Relaxed structures from a DFT study of the etch step (*N)2(*NH)Si(OCH3) + H2O(g) → (*N)2Si(OCH3)(OH)···*NH2 (H2O adding across the Si-N back bond (to *NH)) on β-Si3N4(0001) with 6.0 NH2 and 6.0 NH per nm²

They can include metastable forms, forms that only their symmetry keeps from distorting, and reference structures, such as a clean host or a free molecule. Many lattices were held, and may come from another functional. Learned potentials proposed many of the starting structures, and made any amorphous part.

A slab (1 C, 48 H, 68 N, 2 O and 45 Si atoms), relaxed in r2SCAN+rVV10 with the first 60 atoms held:
164
Lattice="13.1581 0 0 -6.5791 11.3953 0 0 0 25" pbc="T T F"
H 10.907 0.976 6
H 6.859 1.361 6
H 1.971 1.461 6
H 4.328 4.775 6
H 0.28 5.159 6
H 8.55 5.26 6
H -2.251 8.573 6
H 6.859 8.958 6
H 1.971 9.058 6
H 4.546 1.866 6.36
H -0.657 2.727 6.36
H 9.269 3.005 6.359
H -2.033 5.664 6.36
H 5.922 6.525 6.36
H 2.689 6.803 6.359
H 4.546 9.463 6.36
H -0.657 10.323 6.36
H -3.89 10.602 6.359
N 8.772 0 7.197
Si 10.487 0.212 7.197
Si 7.731 1.379 7.197
Si 1.52 2.207 7.197
N -0.203 2.392 7.197
N 4.609 2.426 7.197
N 8.752 2.779 7.197
N 2.193 3.798 7.197
Si 3.908 4.011 7.197
Si 1.152 5.177 7.197
Si 8.099 6.006 7.197
N -1.97 6.225 7.197
N 6.376 6.191 7.197
N 2.173 6.577 7.197
N -4.386 7.597 7.197
Si -2.672 7.809 7.197
Si 7.731 8.975 7.197
Si 1.52 9.804 7.197
N -0.203 9.989 7.197
N 4.609 10.023 7.197
N -4.406 10.375 7.197
N 4.386 0 8.649
N 10.985 1.02 8.649
N 1.97 1.372 8.649
N 6.783 1.406 8.649
Si 5.059 1.591 8.649
Si -1.152 2.42 8.649
Si 9.251 3.586 8.649
N -2.193 3.799 8.649
N 4.406 4.818 8.649
N 0.203 5.205 8.649
N 8.549 5.171 8.649
Si -1.52 5.389 8.649
Si 5.427 6.218 8.649
Si 2.672 7.384 8.649
N 4.386 7.597 8.649
N -2.173 8.617 8.649
N 1.97 8.969 8.649
N 6.782 9.003 8.649
Si 5.059 9.188 8.649
Si -1.152 10.017 8.649
Si -3.908 11.183 8.649
N 8.774 0.004 10.13
Si 10.495 0.202 10.103
Si 7.737 1.392 10.102
Si 1.509 2.213 10.091
N -0.218 2.388 10.099
N 4.619 2.415 10.096
N 8.763 2.791 10.096
N 2.193 3.802 10.107
Si 3.911 4 10.096
Si 1.157 5.186 10.099
Si 8.087 6.005 10.102
N -1.965 6.209 10.095
N 6.361 6.189 10.094
N 2.179 6.591 10.098
N -4.386 7.595 10.129
Si -2.665 7.796 10.102
Si 7.738 8.985 10.1
Si 1.506 9.81 10.099
N -0.22 9.991 10.096
N 4.618 10.011 10.095
N -4.402 10.39 10.095
N 1.972 1.392 11.537
N 4.405 4.806 11.545
N 0.211 5.206 11.547
Si 2.667 7.407 11.549
N 10.996 0.998 11.562
N 6.792 1.415 11.557
Si 5.071 1.588 11.559
Si -1.15 2.4 11.572
Si 9.253 3.598 11.558
N 8.539 5.171 11.553
Si -1.505 5.385 11.558
Si 5.417 6.204 11.555
N -2.172 8.601 11.554
N 1.963 8.986 11.553
N 6.792 9.001 11.55
Si 5.077 9.183 11.554
Si -1.172 10.007 11.555
Si -3.922 11.2 11.559
N 4.38 0.002 11.655
N -2.184 3.791 11.662
N 4.386 7.597 11.654
N 4.571 2.465 12.944
N 8.75 2.722 12.937
N 6.425 6.206 12.935
N -2.007 6.258 12.938
N 2.131 6.55 12.925
N -0.165 10.008 12.937
N 4.564 10.048 12.941
N -4.446 10.33 12.927
Si 10.475 0.226 13.023
Si 7.721 1.361 13.018
Si 1.558 2.228 12.988
N -0.143 2.386 12.97
Si 3.885 4.028 13.005
Si 1.128 5.17 13.018
Si 8.121 6.002 13.016
Si -2.683 7.829 13.022
Si 7.719 8.952 13.015
Si 1.527 9.81 13.011
N 2.188 3.821 13.102
N 8.772 7.592 13.179
N 2.192 11.391 13.181
H 9.508 2.671 13.619
H -0.46 3.101 13.631
H -2.412 5.626 13.629
H 6.096 6.881 13.626
H 4.179 9.405 13.631
H -0.507 10.679 13.625
H 4.208 1.841 13.661
H -3.788 10.422 13.696
H 2.592 6.874 13.764
O 2.163 1.426 14.291
N 10.89 1.134 14.43
N 6.726 1.283 14.43
N 0.178 5.068 14.443
N 8.683 5.172 14.424
N -2.25 8.722 14.436
N 6.711 8.854 14.423
N 4.392 4.734 14.513
N 2.042 8.973 14.453
H 11.858 1.379 14.58
H 6.075 2.038 14.599
H 8.384 4.215 14.559
H 5.405 4.814 14.56
H -0.508 5.784 14.63
H -1.271 8.926 14.58
H 6.061 9.616 14.561
H 4.035 5.668 14.687
H 1.472 8.182 14.727
H 0.596 0.238 14.962
H 2.131 9.603 15.241
H 10.438 0.845 15.286
C 1.395 0.882 15.345
H 7.219 1.029 15.276
H 0.693 4.777 15.27
H 8.623 5.707 15.28
H -2.689 8.393 15.286
H 7.231 8.67 15.272
H 3.068 4.058 15.797
H 2.057 0.274 15.968
H 0.975 1.682 15.967
O 2.312 3.994 16.421
H 2.688 4.22 17.276

A slab (1 C, 48 H, 68 N, 2 O and 45 Si atoms), relaxed in r2SCAN+rVV10 with the first 60 atoms held:
164
Lattice="13.1581 0 0 -6.5791 11.3953 0 0 0 25" pbc="T T F"
H 10.907 0.976 6
H 6.859 1.361 6
H 1.971 1.461 6
H 4.328 4.775 6
H 0.28 5.159 6
H 8.55 5.26 6
H -2.251 8.573 6
H 6.859 8.958 6
H 1.971 9.058 6
H 4.546 1.866 6.36
H -0.657 2.727 6.36
H 9.269 3.005 6.359
H -2.033 5.664 6.36
H 5.922 6.525 6.36
H 2.689 6.803 6.359
H 4.546 9.463 6.36
H -0.657 10.323 6.36
H -3.89 10.602 6.359
N 8.772 0 7.197
Si 10.487 0.212 7.197
Si 7.731 1.379 7.197
Si 1.52 2.207 7.197
N -0.203 2.392 7.197
N 4.609 2.426 7.197
N 8.752 2.779 7.197
N 2.193 3.798 7.197
Si 3.908 4.011 7.197
Si 1.152 5.177 7.197
Si 8.099 6.006 7.197
N -1.97 6.225 7.197
N 6.376 6.191 7.197
N 2.173 6.577 7.197
N -4.386 7.597 7.197
Si -2.672 7.809 7.197
Si 7.731 8.975 7.197
Si 1.52 9.804 7.197
N -0.203 9.989 7.197
N 4.609 10.023 7.197
N -4.406 10.375 7.197
N 4.386 0 8.649
N 10.985 1.02 8.649
N 1.97 1.372 8.649
N 6.783 1.406 8.649
Si 5.059 1.591 8.649
Si -1.152 2.42 8.649
Si 9.251 3.586 8.649
N -2.193 3.799 8.649
N 4.406 4.818 8.649
N 0.203 5.205 8.649
N 8.549 5.171 8.649
Si -1.52 5.389 8.649
Si 5.427 6.218 8.649
Si 2.672 7.384 8.649
N 4.386 7.597 8.649
N -2.173 8.617 8.649
N 1.97 8.969 8.649
N 6.782 9.003 8.649
Si 5.059 9.188 8.649
Si -1.152 10.017 8.649
Si -3.908 11.183 8.649
N 8.775 0 10.132
Si 10.496 0.201 10.104
Si 7.738 1.385 10.099
Si 1.508 2.211 10.098
N -0.219 2.391 10.098
N 4.615 2.413 10.094
N 8.761 2.788 10.092
N 2.193 3.801 10.127
Si 3.914 4 10.1
Si 1.16 5.192 10.1
Si 8.086 6.009 10.097
N -1.961 6.211 10.094
N 6.361 6.187 10.092
N 2.182 6.593 10.096
N -4.383 7.595 10.12
Si -2.665 7.797 10.101
Si 7.738 8.982 10.1
Si 1.505 9.806 10.103
N -0.22 9.993 10.096
N 4.622 10.013 10.098
N -4.404 10.39 10.097
Si 9.246 3.601 11.546
N 8.539 5.173 11.544
N 6.797 8.985 11.546
N 10.987 1.009 11.559
N 1.96 1.383 11.554
N 6.79 1.408 11.55
Si 5.07 1.582 11.551
Si -1.16 2.407 11.562
N 4.41 4.805 11.552
N 0.216 5.217 11.553
Si -1.505 5.39 11.556
Si 5.419 6.21 11.555
Si 2.672 7.408 11.556
N -2.171 8.602 11.552
N 1.956 8.978 11.555
Si 5.085 9.189 11.562
Si -1.167 10.005 11.558
Si -3.925 11.19 11.566
N -2.191 3.798 11.661
N 4.39 7.601 11.652
N -2.203 11.394 11.659
N 4.565 2.463 12.931
N 8.723 2.73 12.921
N 6.425 6.201 12.936
N -2.008 6.259 12.937
N 2.17 6.537 12.938
N -0.156 10.002 12.934
N 4.604 10.08 12.938
N -4.468 10.332 12.934
Si 10.47 0.228 13.024
Si 7.714 1.351 13.013
Si 1.547 2.226 12.996
N -0.153 2.431 12.962
Si 3.899 4.038 13.017
Si 1.148 5.177 13.012
Si 8.121 6.002 13.005
Si -2.683 7.833 13.019
Si 7.711 8.941 13.023
Si 1.54 9.796 13.026
N 2.194 3.81 13.169
N -4.38 7.585 13.153
N 2.188 11.391 13.178
H 9.43 2.787 13.646
H -0.427 3.206 13.574
H -2.429 5.627 13.619
H 2.922 6.505 13.627
H 6.096 6.9 13.607
H -0.523 10.633 13.644
H 4.255 1.817 13.65
H 4.341 9.457 13.698
H -3.85 10.466 13.729
O 2.054 1.364 14.326
N 6.73 1.306 14.433
H 11.657 1.753 14.422
N 4.333 4.937 14.421
N 0.139 5.087 14.415
N 8.678 5.168 14.421
N -2.246 8.715 14.434
N 6.733 8.784 14.437
N 2.091 8.98 14.436
N 10.918 1.065 14.473
H -0.538 5.83 14.535
H 6.131 2.097 14.625
H 8.269 4.261 14.601
H 5.302 5.187 14.56
H 1.773 8.04 14.618
H -1.266 8.874 14.62
H 6.322 9.632 14.819
H 10.181 1.335 15.108
H 0.622 0.224 15.18
H 7.267 8.357 15.186
H 7.189 0.973 15.271
H 3.868 4.69 15.282
H 0.635 4.896 15.276
H 8.658 5.74 15.257
H -2.751 8.465 15.272
H 2.157 9.535 15.278
H 12.29 0.235 15.496
C 2.322 1.986 15.577
H 3.303 2.477 15.57
H 1.559 2.729 15.837
O 6.573 11.364 15.874
H 2.315 1.21 16.344

A slab (1 C, 48 H, 68 N, 2 O and 45 Si atoms), relaxed in r2SCAN+rVV10 with the first 60 atoms held:
164
Lattice="13.1581 0 0 -6.5791 11.3953 0 0 0 25" pbc="T T F"
H 10.907 0.976 6
H 6.859 1.361 6
H 1.971 1.461 6
H 4.328 4.775 6
H 0.28 5.159 6
H 8.55 5.26 6
H -2.251 8.573 6
H 6.859 8.958 6
H 1.971 9.058 6
H 4.546 1.866 6.36
H -0.657 2.727 6.36
H 9.269 3.005 6.359
H -2.033 5.664 6.36
H 5.922 6.525 6.36
H 2.689 6.803 6.359
H 4.546 9.463 6.36
H -0.657 10.323 6.36
H -3.89 10.602 6.359
N 8.772 0 7.197
Si 10.487 0.212 7.197
Si 7.731 1.379 7.197
Si 1.52 2.207 7.197
N -0.203 2.392 7.197
N 4.609 2.426 7.197
N 8.752 2.779 7.197
N 2.193 3.798 7.197
Si 3.908 4.011 7.197
Si 1.152 5.177 7.197
Si 8.099 6.006 7.197
N -1.97 6.225 7.197
N 6.376 6.191 7.197
N 2.173 6.577 7.197
N -4.386 7.597 7.197
Si -2.672 7.809 7.197
Si 7.731 8.975 7.197
Si 1.52 9.804 7.197
N -0.203 9.989 7.197
N 4.609 10.023 7.197
N -4.406 10.375 7.197
N 4.386 0 8.649
N 10.985 1.02 8.649
N 1.97 1.372 8.649
N 6.783 1.406 8.649
Si 5.059 1.591 8.649
Si -1.152 2.42 8.649
Si 9.251 3.586 8.649
N -2.193 3.799 8.649
N 4.406 4.818 8.649
N 0.203 5.205 8.649
N 8.549 5.171 8.649
Si -1.52 5.389 8.649
Si 5.427 6.218 8.649
Si 2.672 7.384 8.649
N 4.386 7.597 8.649
N -2.173 8.617 8.649
N 1.97 8.969 8.649
N 6.782 9.003 8.649
Si 5.059 9.188 8.649
Si -1.152 10.017 8.649
Si -3.908 11.183 8.649
N 8.775 0 10.132
Si 10.496 0.2 10.104
Si 7.738 1.386 10.1
Si 1.508 2.211 10.098
N -0.218 2.391 10.098
N 4.615 2.413 10.095
N 8.76 2.788 10.092
N 2.193 3.801 10.128
Si 3.914 4 10.1
Si 1.16 5.192 10.1
Si 8.086 6.009 10.097
N -1.962 6.211 10.094
N 6.361 6.187 10.092
N 2.182 6.592 10.096
N -4.384 7.596 10.122
Si -2.665 7.797 10.101
Si 7.738 8.983 10.101
Si 1.505 9.805 10.102
N -0.22 9.993 10.096
N 4.622 10.012 10.097
N -4.403 10.39 10.097
Si 9.246 3.602 11.545
N 8.54 5.174 11.544
N 6.796 8.988 11.547
N 10.991 1.006 11.56
N 1.959 1.382 11.555
N 6.789 1.409 11.551
Si 5.07 1.583 11.553
Si -1.16 2.408 11.561
N 4.41 4.804 11.552
N 0.215 5.217 11.553
Si -1.505 5.389 11.555
Si 5.419 6.21 11.555
Si 2.672 7.407 11.555
N -2.171 8.602 11.552
N 1.955 8.977 11.554
Si 5.083 9.188 11.561
Si -1.167 10.005 11.558
Si -3.925 11.19 11.565
N 4.377 -0.001 11.659
N -2.191 3.798 11.659
N 4.389 7.6 11.651
N 4.563 2.462 12.934
N 8.725 2.73 12.92
N 6.425 6.202 12.936
N -2.009 6.258 12.936
N 2.17 6.537 12.937
N -0.156 10.003 12.935
N 4.595 10.073 12.939
N -4.461 10.329 12.934
Si 10.47 0.226 13.024
Si 7.715 1.352 13.013
Si 1.544 2.225 12.997
N -0.154 2.434 12.961
Si 3.898 4.037 13.017
Si 1.147 5.177 13.011
Si 8.121 6.003 13.006
Si -2.682 7.832 13.019
Si 7.712 8.942 13.022
Si 1.538 9.797 13.025
N 2.192 3.809 13.168
N -4.38 7.586 13.158
N 2.188 11.391 13.179
H 4.24 1.816 13.649
H 9.429 2.792 13.648
H -0.429 3.211 13.571
H -2.426 5.625 13.619
H 2.924 6.502 13.624
H 6.101 6.905 13.606
H -0.521 10.639 13.643
H 4.285 9.444 13.679
H -3.839 10.46 13.726
O 2.048 1.366 14.328
N 6.729 1.304 14.432
H 11.675 1.738 14.416
N 4.333 4.941 14.417
N 0.14 5.088 14.415
N 8.677 5.167 14.421
N -2.242 8.712 14.434
N 6.727 8.783 14.429
N 2.097 8.98 14.432
N 10.927 1.06 14.471
H -0.533 5.833 14.542
H 6.121 2.09 14.614
H 8.261 4.262 14.598
H 5.301 5.195 14.55
H 1.779 8.039 14.612
H -1.261 8.874 14.612
H 6.241 9.608 14.763
H 10.195 1.342 15.107
H 0.606 0.166 15.239
H 7.266 8.423 15.209
H 7.195 0.989 15.272
H 3.871 4.698 15.281
H 0.637 4.888 15.274
H 8.651 5.738 15.257
H -2.739 8.451 15.275
H 2.158 9.533 15.275
H 12.276 0.225 15.539
C 2.253 2.003 15.585
H 3.187 2.577 15.588
H 1.424 2.673 15.841
O 6.548 11.355 15.94
H 2.306 1.228 16.351

A slab (1 C, 48 H, 68 N, 2 O and 45 Si atoms), relaxed in r2SCAN+rVV10 with the first 60 atoms held:
164
Lattice="13.1581 0 0 -6.5791 11.3953 0 0 0 25" pbc="T T F"
H 10.907 0.976 6
H 6.859 1.361 6
H 1.971 1.461 6
H 4.328 4.775 6
H 0.28 5.159 6
H 8.55 5.26 6
H -2.251 8.573 6
H 6.859 8.958 6
H 1.971 9.058 6
H 4.546 1.866 6.36
H -0.657 2.727 6.36
H 9.269 3.005 6.359
H -2.033 5.664 6.36
H 5.922 6.525 6.36
H 2.689 6.803 6.359
H 4.546 9.463 6.36
H -0.657 10.323 6.36
H -3.89 10.602 6.359
N 8.772 0 7.197
Si 10.487 0.212 7.197
Si 7.731 1.379 7.197
Si 1.52 2.207 7.197
N -0.203 2.392 7.197
N 4.609 2.426 7.197
N 8.752 2.779 7.197
N 2.193 3.798 7.197
Si 3.908 4.011 7.197
Si 1.152 5.177 7.197
Si 8.099 6.006 7.197
N -1.97 6.225 7.197
N 6.376 6.191 7.197
N 2.173 6.577 7.197
N -4.386 7.597 7.197
Si -2.672 7.809 7.197
Si 7.731 8.975 7.197
Si 1.52 9.804 7.197
N -0.203 9.989 7.197
N 4.609 10.023 7.197
N -4.406 10.375 7.197
N 4.386 0 8.649
N 10.985 1.02 8.649
N 1.97 1.372 8.649
N 6.783 1.406 8.649
Si 5.059 1.591 8.649
Si -1.152 2.42 8.649
Si 9.251 3.586 8.649
N -2.193 3.799 8.649
N 4.406 4.818 8.649
N 0.203 5.205 8.649
N 8.549 5.171 8.649
Si -1.52 5.389 8.649
Si 5.427 6.218 8.649
Si 2.672 7.384 8.649
N 4.386 7.597 8.649
N -2.173 8.617 8.649
N 1.97 8.969 8.649
N 6.782 9.003 8.649
Si 5.059 9.188 8.649
Si -1.152 10.017 8.649
Si -3.908 11.183 8.649
Si 10.507 0.196 10.109
Si 7.742 1.377 10.096
Si 1.517 2.189 10.15
N -0.219 2.403 10.106
N 4.619 2.414 10.088
N 8.754 2.785 10.087
N 2.189 3.786 10.12
Si 3.906 3.997 10.098
Si 1.16 5.176 10.095
Si 8.074 6.008 10.1
N -1.968 6.222 10.082
N 6.351 6.182 10.099
N 2.175 6.585 10.088
N 8.768 7.596 10.132
Si -2.671 7.803 10.098
Si 7.74 8.991 10.099
Si 1.509 9.799 10.104
N -0.215 9.989 10.093
N 4.629 10.01 10.098
N -4.391 10.385 10.092
N 2.207 11.39 10.137
N 6.806 1.403 11.546
Si 5.085 1.594 11.547
Si -1.215 2.448 11.508
Si 9.215 3.608 11.539
N 0.202 5.204 11.542
Si -1.511 5.402 11.532
Si 2.671 7.387 11.548
N 4.391 0.004 11.638
N 11.016 0.999 11.583
N 1.908 1.348 11.623
N 10.925 3.825 11.594
N 4.368 4.801 11.554
N 8.503 5.171 11.554
Si 5.397 6.181 11.561
N 4.387 7.588 11.638
N -2.162 8.592 11.555
N 1.949 8.961 11.555
N 6.802 9.013 11.557
Si 5.082 9.168 11.554
Si -1.163 10.007 11.552
Si -3.909 11.198 11.557
N 4.626 2.48 12.914
N 8.756 2.714 12.923
N -2.021 6.236 12.927
N 6.401 6.199 12.947
N 2.19 6.495 12.921
N -0.16 10.015 12.937
N 4.549 10.016 12.932
N -4.332 10.251 12.925
Si 10.477 0.188 13.033
Si 7.722 1.353 13.012
N -0.3 2.648 13.021
Si 3.816 3.978 13
Si 1.17 5.131 12.99
Si 8.093 5.986 13.024
Si -2.68 7.805 13.011
Si 7.739 8.921 13.008
Si 1.533 9.794 13.017
N 2.106 3.706 13.123
N 8.777 7.561 13.185
N 2.191 11.388 13.178
Si 1.466 1.99 13.251
H -0.428 3.606 13.38
H 4.197 1.866 13.61
H 9.469 2.774 13.644
H -2.434 5.599 13.608
H 2.948 6.43 13.605
H 6.054 6.863 13.639
H 4.114 9.38 13.602
H -3.546 10.154 13.57
H -0.493 10.704 13.612
H -0.881 2.119 13.691
O 0.533 0.679 13.895
H -5.487 11.278 13.861
N 6.73 1.294 14.422
N 4.23 4.895 14.416
N 0.142 5.121 14.387
N 8.654 5.146 14.431
N -2.231 8.702 14.42
N 6.734 8.891 14.41
N 2.097 8.954 14.414
N 10.99 1.004 14.475
O 2.648 1.728 14.498
H -0.48 5.904 14.534
H 1.811 7.992 14.534
H -1.251 8.925 14.533
H 6.056 9.636 14.502
H 6.049 2.03 14.553
H 8.261 4.228 14.596
H 5.216 5.075 14.559
H 11.913 0.721 14.802
H 10.317 1.028 15.228
H 0.59 4.815 15.24
H 7.195 1.039 15.282
H 3.808 4.514 15.254
H 8.609 5.708 15.272
H -2.643 8.373 15.283
H 7.232 8.739 15.279
H 2.059 9.473 15.281
H -3.942 11.196 15.331
C 2.599 0.862 15.608
H 1.695 1.018 16.207
H 3.477 1.073 16.231

A slab (1 C, 48 H, 68 N, 2 O and 45 Si atoms), relaxed in r2SCAN+rVV10 with the first 60 atoms held:
164
Lattice="13.1581 0 0 -6.5791 11.3953 0 0 0 25" pbc="T T F"
H 10.907 0.976 6
H 6.859 1.361 6
H 1.971 1.461 6
H 4.328 4.775 6
H 0.28 5.159 6
H 8.55 5.26 6
H -2.251 8.573 6
H 6.859 8.958 6
H 1.971 9.058 6
H 4.546 1.866 6.36
H -0.657 2.727 6.36
H 9.269 3.005 6.359
H -2.033 5.664 6.36
H 5.922 6.525 6.36
H 2.689 6.803 6.359
H 4.546 9.463 6.36
H -0.657 10.323 6.36
H -3.89 10.602 6.359
N 8.772 0 7.197
Si 10.487 0.212 7.197
Si 7.731 1.379 7.197
Si 1.52 2.207 7.197
N -0.203 2.392 7.197
N 4.609 2.426 7.197
N 8.752 2.779 7.197
N 2.193 3.798 7.197
Si 3.908 4.011 7.197
Si 1.152 5.177 7.197
Si 8.099 6.006 7.197
N -1.97 6.225 7.197
N 6.376 6.191 7.197
N 2.173 6.577 7.197
N -4.386 7.597 7.197
Si -2.672 7.809 7.197
Si 7.731 8.975 7.197
Si 1.52 9.804 7.197
N -0.203 9.989 7.197
N 4.609 10.023 7.197
N -4.406 10.375 7.197
N 4.386 0 8.649
N 10.985 1.02 8.649
N 1.97 1.372 8.649
N 6.783 1.406 8.649
Si 5.059 1.591 8.649
Si -1.152 2.42 8.649
Si 9.251 3.586 8.649
N -2.193 3.799 8.649
N 4.406 4.818 8.649
N 0.203 5.205 8.649
N 8.549 5.171 8.649
Si -1.52 5.389 8.649
Si 5.427 6.218 8.649
Si 2.672 7.384 8.649
N 4.386 7.597 8.649
N -2.173 8.617 8.649
N 1.97 8.969 8.649
N 6.782 9.003 8.649
Si 5.059 9.188 8.649
Si -1.152 10.017 8.649
Si -3.908 11.183 8.649
Si 10.497 0.189 10.097
Si 7.747 1.372 10.09
N -0.218 2.396 10.084
N 4.626 2.422 10.086
N 8.761 2.781 10.088
N 2.192 3.781 10.133
Si 3.906 4.001 10.097
Si 1.163 5.17 10.098
Si 8.082 6.016 10.096
N -1.951 6.22 10.093
N 6.359 6.192 10.092
N 2.169 6.586 10.091
N -4.383 7.602 10.13
Si -2.663 7.804 10.103
Si 7.745 8.999 10.102
Si 1.501 9.796 10.103
N -0.222 9.99 10.097
N 4.624 10.007 10.095
N -4.401 10.407 10.108
N 2.203 11.382 10.125
Si 1.514 2.182 10.162
N 6.817 1.384 11.537
Si 5.103 1.611 11.544
Si -1.213 2.424 11.474
Si 9.226 3.608 11.537
N 4.368 4.838 11.533
N 8.519 5.174 11.547
Si -1.495 5.393 11.548
Si 5.405 6.207 11.546
N 6.789 8.985 11.547
Si 5.078 9.168 11.547
N 10.998 0.99 11.566
N 10.943 3.812 11.615
N 0.222 5.166 11.558
Si 2.658 7.385 11.556
N 4.375 7.595 11.646
N -2.168 8.605 11.558
N 1.945 8.962 11.558
Si -1.176 10.025 11.557
Si -3.929 11.223 11.596
N 4.384 0.028 11.653
N 1.891 1.374 11.662
N -0.232 2.478 12.921
N 4.753 2.564 12.906
N 8.749 2.718 12.918
N -2.017 6.249 12.929
N 6.407 6.197 12.931
N 2.165 6.5 12.937
N -0.165 10.015 12.94
N 4.579 10.032 12.935
N -4.421 10.266 12.922
Si 10.468 0.185 13.024
Si 7.723 1.351 13.006
Si 3.911 4.036 13.002
Si 1.179 5.111 13.017
Si 8.098 5.989 13.013
Si -2.69 7.822 13.014
Si 7.712 8.922 13.012
Si 1.527 9.794 13.018
N 2.21 3.737 13.213
N 8.769 7.565 13.187
N 2.191 11.387 13.17
Si 1.601 2.095 13.342
H -0.389 3.389 13.396
H -0.765 1.896 13.583
H 4.301 1.914 13.562
H -2.433 5.611 13.608
H 2.926 6.463 13.619
H 6.063 6.864 13.624
H 4.165 9.396 13.617
H -0.503 10.691 13.626
H 9.422 2.841 13.666
H -3.719 10.276 13.654
O 2.913 1.188 14.015
N 6.756 1.29 14.438
N 0.125 5.002 14.372
N 4.301 4.961 14.417
N 8.64 5.141 14.429
N -2.237 8.7 14.433
N 6.711 8.833 14.424
N 2.1 8.967 14.418
N 11.013 0.967 14.465
H 6.114 2.052 14.607
H 8.201 4.246 14.606
H 5.274 5.147 14.609
H -0.552 5.724 14.563
H 1.793 8.016 14.571
H -1.249 8.884 14.553
H 6.054 9.586 14.574
H 11.895 0.755 14.916
O 0.782 1.942 14.892
H 10.344 1.315 15.134
H 0.45 4.503 15.187
H 3.799 4.674 15.248
H 4.062 0.074 15.262
C 3.112 0.62 15.277
H 7.237 0.993 15.276
H 8.604 5.719 15.26
H -2.653 8.349 15.286
H 7.225 8.626 15.271
H 2.103 9.507 15.273
H -4.26 11.298 15.538
H 1.365 1.726 15.62
H 3.183 1.379 16.076

A slab (1 C, 48 H, 68 N, 2 O and 45 Si atoms), relaxed in r2SCAN+rVV10 with the first 60 atoms held:
164
Lattice="13.1581 0 0 -6.5791 11.3953 0 0 0 25" pbc="T T F"
H 10.907 0.976 6
H 6.859 1.361 6
H 1.971 1.461 6
H 4.328 4.775 6
H 0.28 5.159 6
H 8.55 5.26 6
H -2.251 8.573 6
H 6.859 8.958 6
H 1.971 9.058 6
H 4.546 1.866 6.36
H -0.657 2.727 6.36
H 9.269 3.005 6.359
H -2.033 5.664 6.36
H 5.922 6.525 6.36
H 2.689 6.803 6.359
H 4.546 9.463 6.36
H -0.657 10.323 6.36
H -3.89 10.602 6.359
N 8.772 0 7.197
Si 10.487 0.212 7.197
Si 7.731 1.379 7.197
Si 1.52 2.207 7.197
N -0.203 2.392 7.197
N 4.609 2.426 7.197
N 8.752 2.779 7.197
N 2.193 3.798 7.197
Si 3.908 4.011 7.197
Si 1.152 5.177 7.197
Si 8.099 6.006 7.197
N -1.97 6.225 7.197
N 6.376 6.191 7.197
N 2.173 6.577 7.197
N -4.386 7.597 7.197
Si -2.672 7.809 7.197
Si 7.731 8.975 7.197
Si 1.52 9.804 7.197
N -0.203 9.989 7.197
N 4.609 10.023 7.197
N -4.406 10.375 7.197
N 4.386 0 8.649
N 10.985 1.02 8.649
N 1.97 1.372 8.649
N 6.783 1.406 8.649
Si 5.059 1.591 8.649
Si -1.152 2.42 8.649
Si 9.251 3.586 8.649
N -2.193 3.799 8.649
N 4.406 4.818 8.649
N 0.203 5.205 8.649
N 8.549 5.171 8.649
Si -1.52 5.389 8.649
Si 5.427 6.218 8.649
Si 2.672 7.384 8.649
N 4.386 7.597 8.649
N -2.173 8.617 8.649
N 1.97 8.969 8.649
N 6.782 9.003 8.649
Si 5.059 9.188 8.649
Si -1.152 10.017 8.649
Si -3.908 11.183 8.649
Si 10.506 0.197 10.11
Si 7.741 1.378 10.096
N -0.219 2.402 10.107
N 4.62 2.414 10.088
N 8.754 2.785 10.087
N 2.189 3.786 10.117
Si 3.906 3.997 10.098
Si 1.16 5.176 10.095
Si 8.074 6.008 10.1
N -1.969 6.222 10.081
N 6.351 6.181 10.099
N 2.175 6.585 10.088
N 8.768 7.595 10.131
Si -2.671 7.803 10.098
Si 7.74 8.989 10.099
Si 1.509 9.8 10.104
N -0.215 9.989 10.093
N 4.629 10.01 10.098
N -4.391 10.384 10.091
N 2.207 11.39 10.138
Si 1.518 2.19 10.15
N 6.805 1.403 11.548
Si 5.084 1.593 11.547
Si -1.214 2.448 11.51
Si 9.215 3.607 11.539
N 0.201 5.206 11.54
Si -1.512 5.402 11.531
Si 2.671 7.388 11.548
N 4.39 0.003 11.641
N 11.016 1 11.584
N 1.913 1.35 11.623
N 10.925 3.825 11.592
N 4.367 4.8 11.554
N 8.503 5.17 11.554
Si 5.397 6.18 11.561
N 4.388 7.587 11.637
N -2.162 8.591 11.556
N 1.95 8.962 11.555
N 6.802 9.011 11.556
Si 5.081 9.167 11.553
Si -1.163 10.006 11.553
Si -3.91 11.198 11.556
N 4.619 2.48 12.913
N 8.757 2.714 12.923
N -2.02 6.235 12.927
N 6.401 6.197 12.947
N 2.187 6.499 12.921
N -0.159 10.014 12.936
N 4.548 10.014 12.932
N -4.335 10.248 12.923
Si 10.479 0.187 13.035
Si 7.723 1.352 13.013
N -0.305 2.654 13.027
Si 3.809 3.98 12.998
Si 1.167 5.135 12.99
Si 8.093 5.984 13.024
Si -2.679 7.804 13.011
Si 7.738 8.916 13.008
Si 1.535 9.794 13.017
N 2.102 3.712 13.113
N 8.777 7.559 13.185
N 2.193 11.388 13.18
Si 1.459 1.997 13.254
H -0.435 3.612 13.385
H 4.195 1.87 13.611
H 9.469 2.775 13.645
H -2.431 5.597 13.608
H 2.944 6.433 13.606
H 6.053 6.858 13.641
H 4.112 9.377 13.601
H -3.562 10.162 13.585
H -0.494 10.7 13.614
H -0.887 2.123 13.695
H -5.492 11.262 13.777
O 0.531 0.664 13.854
N 6.728 1.296 14.421
N 4.226 4.896 14.413
N 0.144 5.125 14.39
N 8.653 5.144 14.432
N -2.228 8.697 14.422
N 6.735 8.887 14.411
N 2.096 8.955 14.415
N 10.998 0.999 14.476
O 2.602 1.796 14.538
H -0.475 5.909 14.544
H 1.81 7.992 14.537
H -1.246 8.907 14.54
H 6.057 9.633 14.504
H 6.052 2.035 14.554
H 8.26 4.227 14.601
H 5.213 5.072 14.555
H 11.923 0.714 14.796
H 3.611 0.099 15.179
H 10.331 1.024 15.234
H 0.592 4.811 15.24
H 7.189 1.036 15.283
H 3.806 4.511 15.251
H 8.613 5.708 15.272
H -2.647 8.371 15.283
H 7.234 8.735 15.278
H 2.063 9.474 15.282
C 2.794 0.77 15.483
H 1.892 0.171 15.641
H 3.077 1.229 16.439
